Relaxed structures: TlOCl

Sheets with different numbers of (001) layers were taken from layered TlOCl, stacked as in the bulk. Indices refer to the conventional cell of the ordered crystal (Pmmn). Each sheet stands free in vacuum, and its atoms and in-plane lattice relaxed.

TlOCl (Pmmn), relaxed in HSE06+D3 (VASP):
{"group": "Pmmn", "origin": 2, "cell": {"a": 3.682, "b": 4.162, "c": 8.345}, "sites": [["Cl", "2b", 0.25, 0.75, 0.346], ["O", "2b", 0.25, 0.75, 0.9558], ["Tl", "2a", 0.25, 0.25, 0.8719]]}

TlOCl (Pmmn), relaxed in rVV10 (our DFT code):
{"group": "Pmmn", "origin": 2, "cell": {"a": 3.771, "b": 4.281, "c": 8.029}, "sites": [["Cl", "2b", 0.25, 0.75, 0.3697], ["O", "2b", 0.25, 0.75, 0.9542], ["Tl", "2a", 0.25, 0.25, 0.8632]]}

TlOCl (Pmmn), relaxed in r2SCAN+rVV10 (our DFT code):
{"group": "Pmmn", "origin": 2, "cell": {"a": 3.684, "b": 4.2, "c": 8.1}, "sites": [["Cl", "2b", 0.25, 0.75, 0.3586], ["O", "2b", 0.25, 0.75, 0.9546], ["Tl", "2a", 0.25, 0.25, 0.8684]]}

A sheet of TlOCl (Pmmn), 1 layer, relaxed in HSE06+D3 (VASP):
6
Lattice="3.6706 0 0 0 4.1604 0 0 0 18.9366" pbc="T T F"
Cl 0 2.08 6.566
Tl 1.835 2.08 8.395
O 1.835 0 9.1
O 0 2.08 9.837
Tl 0 0 10.541
Cl 1.835 0 12.371

A sheet of TlOCl (Pmmn), 1 layer, relaxed in rVV10 (our DFT code):
6
Lattice="3.7446 0 0 0 4.2782 0 0 0 18.9366" pbc="T T F"
Cl 0 2.139 6.478
Tl 1.872 2.139 8.363
O 1.872 0 9.098
O 0 2.139 9.838
Tl 0 0 10.574
Cl 1.872 0 12.459

A sheet of TlOCl (Pmmn), 1 layer, relaxed in r2SCAN+D3(BJ) (our DFT code):
6
Lattice="3.6748 0 0 0 4.2077 0 0 0 18.9366" pbc="T T F"
Cl 0 2.104 6.549
Tl 1.837 2.104 8.397
O 1.837 0 9.1
O 0 2.104 9.836
Tl 0 0 10.539
Cl 1.837 0 12.388

A sheet of TlOCl (Pmmn), 1 layer, relaxed in r2SCAN+rVV10 (our DFT code):
6
Lattice="3.6667 0 0 0 4.2026 0 0 0 18.9366" pbc="T T F"
Cl 0 2.101 6.551
Tl 1.833 2.101 8.399
O 1.833 0 9.099
O 0 2.101 9.838
Tl 0 0 10.538
Cl 1.833 0 12.386

A sheet of TlOCl (Pmmn), 2 layers, relaxed in HSE06+D3 (VASP):
12
Lattice="3.6752 0 0 0 4.1597 0 0 0 26.9658" pbc="T T F"
Cl 0 2.08 6.38
Tl 1.838 2.08 8.208
O 1.838 0 8.911
O 0 2.08 9.649
Tl 0 0 10.353
Cl 1.838 0 12.175
Cl 0 2.08 14.791
Tl 1.838 2.08 16.613
O 1.838 0 17.316
O 0 2.08 18.054
Tl 0 0 18.758
Cl 1.838 0 20.586

A sheet of TlOCl (Pmmn), 2 layers, relaxed in rVV10 (our DFT code):
12
Lattice="3.7562 0 0 0 4.2775 0 0 0 26.9658" pbc="T T F"
Cl 0 2.139 6.45
Tl 1.878 2.139 8.331
O 1.878 0 9.066
O 0 2.139 9.804
Tl 0 0 10.538
Cl 1.878 0 12.414
Cl 0 2.139 14.551
Tl 1.878 2.139 16.427
O 1.878 0 17.162
O 0 2.139 17.9
Tl 0 0 18.635
Cl 1.878 0 20.516

A sheet of TlOCl (Pmmn), 2 layers, relaxed in r2SCAN+D3(BJ) (our DFT code):
12
Lattice="3.6818 0 0 0 4.2082 0 0 0 26.9658" pbc="T T F"
Cl 0 2.104 6.496
Tl 1.841 2.104 8.342
O 1.841 0 9.043
O 0 2.104 9.778
Tl 0 0 10.478
Cl 1.841 0 12.319
Cl 0 2.104 14.647
Tl 1.841 2.104 16.487
O 1.841 0 17.187
O 0 2.104 17.923
Tl 0 0 18.624
Cl 1.841 0 20.47

A sheet of TlOCl (Pmmn), 2 layers, relaxed in r2SCAN+rVV10 (our DFT code):
12
Lattice="3.6744 0 0 0 4.2015 0 0 0 26.9658" pbc="T T F"
Cl 0 2.101 6.504
Tl 1.837 2.101 8.35
O 1.837 0 9.05
O 0 2.101 9.787
Tl 0 0 10.486
Cl 1.837 0 12.328
Cl 0 2.101 14.638
Tl 1.837 2.101 16.48
O 1.837 0 17.178
O 0 2.101 17.916
Tl 0 0 18.616
Cl 1.837 0 20.462

A sheet of TlOCl (Pmmn), 3 layers, relaxed in HSE06+D3 (VASP):
18
Lattice="3.6764 0 0 0 4.1599 0 0 0 34.9949" pbc="T T F"
Cl 0 2.08 6.213
Tl 1.838 2.08 8.041
O 1.838 0 8.744
O 0 2.08 9.481
Tl 0 0 10.184
Cl 1.838 0 12.005
Cl 0 2.08 14.606
Tl 1.838 2.08 16.426
O 1.838 0 17.128
O 0 2.08 17.867
Tl 0 0 18.568
Cl 1.838 0 20.389
Cl 0 2.08 22.99
Tl 1.838 2.08 24.811
O 1.838 0 25.514
O 0 2.08 26.251
Tl 0 0 26.954
Cl 1.838 0 28.782

A sheet of TlOCl (Pmmn), 3 layers, relaxed in rVV10 (our DFT code):
18
Lattice="3.7603 0 0 0 4.2773 0 0 0 34.9949" pbc="T T F"
Cl 0 2.139 6.425
Tl 1.88 2.139 8.306
O 1.88 0 9.041
O 0 2.139 9.778
Tl 0 0 10.512
Cl 1.88 0 12.387
Cl 0 2.139 14.52
Tl 1.88 2.139 16.395
O 1.88 0 17.128
O 0 2.139 17.866
Tl 0 0 18.6
Cl 1.88 0 20.475
Cl 0 2.139 22.608
Tl 1.88 2.139 24.483
O 1.88 0 25.217
O 0 2.139 25.954
Tl 0 0 26.689
Cl 1.88 0 28.569

A sheet of TlOCl (Pmmn), 3 layers, relaxed in r2SCAN+D3(BJ) (our DFT code):
18
Lattice="3.6849 0 0 0 4.2094 0 0 0 34.9949" pbc="T T F"
Cl 0 2.105 6.46
Tl 1.842 2.105 8.305
O 1.842 0 9.007
O 0 2.105 9.74
Tl 0 0 10.44
Cl 1.842 0 12.279
Cl 0 2.105 14.593
Tl 1.842 2.105 16.432
O 1.842 0 17.13
O 0 2.105 17.865
Tl 0 0 18.563
Cl 1.842 0 20.402
Cl 0 2.105 22.716
Tl 1.842 2.105 24.554
O 1.842 0 25.255
O 0 2.105 25.988
Tl 0 0 26.689
Cl 1.842 0 28.535

A sheet of TlOCl (Pmmn), 3 layers, relaxed in r2SCAN+rVV10 (our DFT code):
18
Lattice="3.6774 0 0 0 4.2009 0 0 0 34.9949" pbc="T T F"
Cl 0 2.1 6.468
Tl 1.839 2.1 8.313
O 1.839 0 9.012
O 0 2.1 9.749
Tl 0 0 10.448
Cl 1.839 0 12.289
Cl 0 2.1 14.59
Tl 1.839 2.1 16.431
O 1.839 0 17.129
O 0 2.1 17.866
Tl 0 0 18.564
Cl 1.839 0 20.405
Cl 0 2.1 22.706
Tl 1.839 2.1 24.547
O 1.839 0 25.246
O 0 2.1 25.983
Tl 0 0 26.682
Cl 1.839 0 28.527
